Relaxed structures from a DFT study of OH adsorbed on a free monolayer of h-BN

They can include metastable forms and reference structures, such as a clean host or a free molecule. Learned potentials proposed many of the starting structures, and made any amorphous part.

A slab (B25HN25O, net moment 1 μB), relaxed in r2SCAN+rVV10 with the first atom held:
52
Lattice="12.5026 0 0 -6.2513 10.8276 0 0 0 17" pbc="T T F"
B 0 1.444 5.028
N 8.775 0.71 4.924
N 11.272 0.711 4.949
B 10.018 1.434 4.941
B 0.028 5.761 4.94
B 2.529 5.761 4.936
B 5.024 5.757 4.943
N 0.026 7.206 4.92
N 2.528 7.207 4.905
N 5.026 7.203 4.917
B -1.223 7.929 4.945
B 1.277 7.928 4.909
B 3.776 7.924 4.906
B 6.274 7.917 4.936
N 1.278 9.372 4.911
N 3.779 9.373 4.905
N 6.275 9.364 4.942
B 0.027 10.096 4.948
B 2.524 10.095 4.911
B 5.022 10.092 4.93
N 6.279 0.708 4.973
B 7.523 1.431 4.953
N 0.024 2.874 5.034
N 7.527 2.874 4.971
N 10.027 2.875 4.959
B -1.225 3.599 4.982
B 1.296 3.597 5.047
B 6.271 3.592 5
B 8.773 3.596 4.962
N -1.225 5.041 4.959
N 1.277 5.042 4.952
N 3.777 5.042 4.956
N 6.277 5.04 4.965
N 8.777 5.04 4.964
B -2.474 5.761 4.96
B 7.525 5.757 4.96
N -2.474 7.205 4.965
N 7.528 7.205 4.96
B -3.723 7.924 4.99
N -1.223 9.371 4.962
B -4.98 10.065 5.023
N 1.259 0.698 5.074
B 5.023 1.426 5.076
N 2.529 2.893 5.141
N 5.028 2.875 5.068
B 3.768 3.594 5.057
N -3.726 9.37 5.054
B -2.462 10.111 5.062
N 3.795 0.702 5.183
B 2.53 1.444 5.515
O 2.172 1.335 6.999
H 2.475 0.488 7.349

A slab (B25HN25O, net moment 1 μB), relaxed in r2SCAN+rVV10 with the first atom held:
52
Lattice="12.5026 0 0 -6.2513 10.8276 0 0 0 17" pbc="T T F"
B 0 1.444 5.028
N 1.25 0.722 5.026
N 3.752 0.719 5.015
N 6.254 0.722 5.026
N 8.753 0.721 5.03
N 11.253 0.721 5.029
B 2.494 1.449 5.036
B 5.01 1.449 5.037
B 7.504 1.444 5.029
B 10.003 1.443 5.03
N 0.001 2.887 5.025
N 2.501 2.888 5.008
N 5.003 2.888 5.009
N 7.503 2.887 5.026
N 10.003 2.887 5.029
B -1.249 3.608 5.027
B 1.252 3.608 5.019
B 3.752 3.607 5.016
B 6.252 3.608 5.02
B 8.753 3.608 5.028
N -1.249 5.052 5.025
N 1.251 5.052 5.02
N 3.752 5.052 5.018
N 6.253 5.052 5.02
N 8.753 5.052 5.026
B -2.499 5.772 5.026
B 0.002 5.773 5.024
B 2.502 5.773 5.022
B 5.002 5.773 5.022
B 7.502 5.773 5.024
N -2.499 7.217 5.024
N 0.001 7.217 5.025
N 2.502 7.218 5.025
N 5.002 7.218 5.025
N 7.503 7.217 5.025
B -3.751 7.937 5.023
B -1.248 7.937 5.024
B 1.252 7.939 5.026
B 3.752 7.939 5.027
B 6.252 7.939 5.026
N -3.75 9.382 5.022
N -1.249 9.382 5.023
N 1.251 9.384 5.028
N 3.752 9.383 5.029
N 6.253 9.384 5.028
B -5.002 10.107 5.026
B -2.499 10.096 5.013
B 0.003 10.107 5.026
B 2.502 10.106 5.03
B 5.002 10.106 5.03
O 3.757 1.14 7.356
H 3.765 0.192 7.566
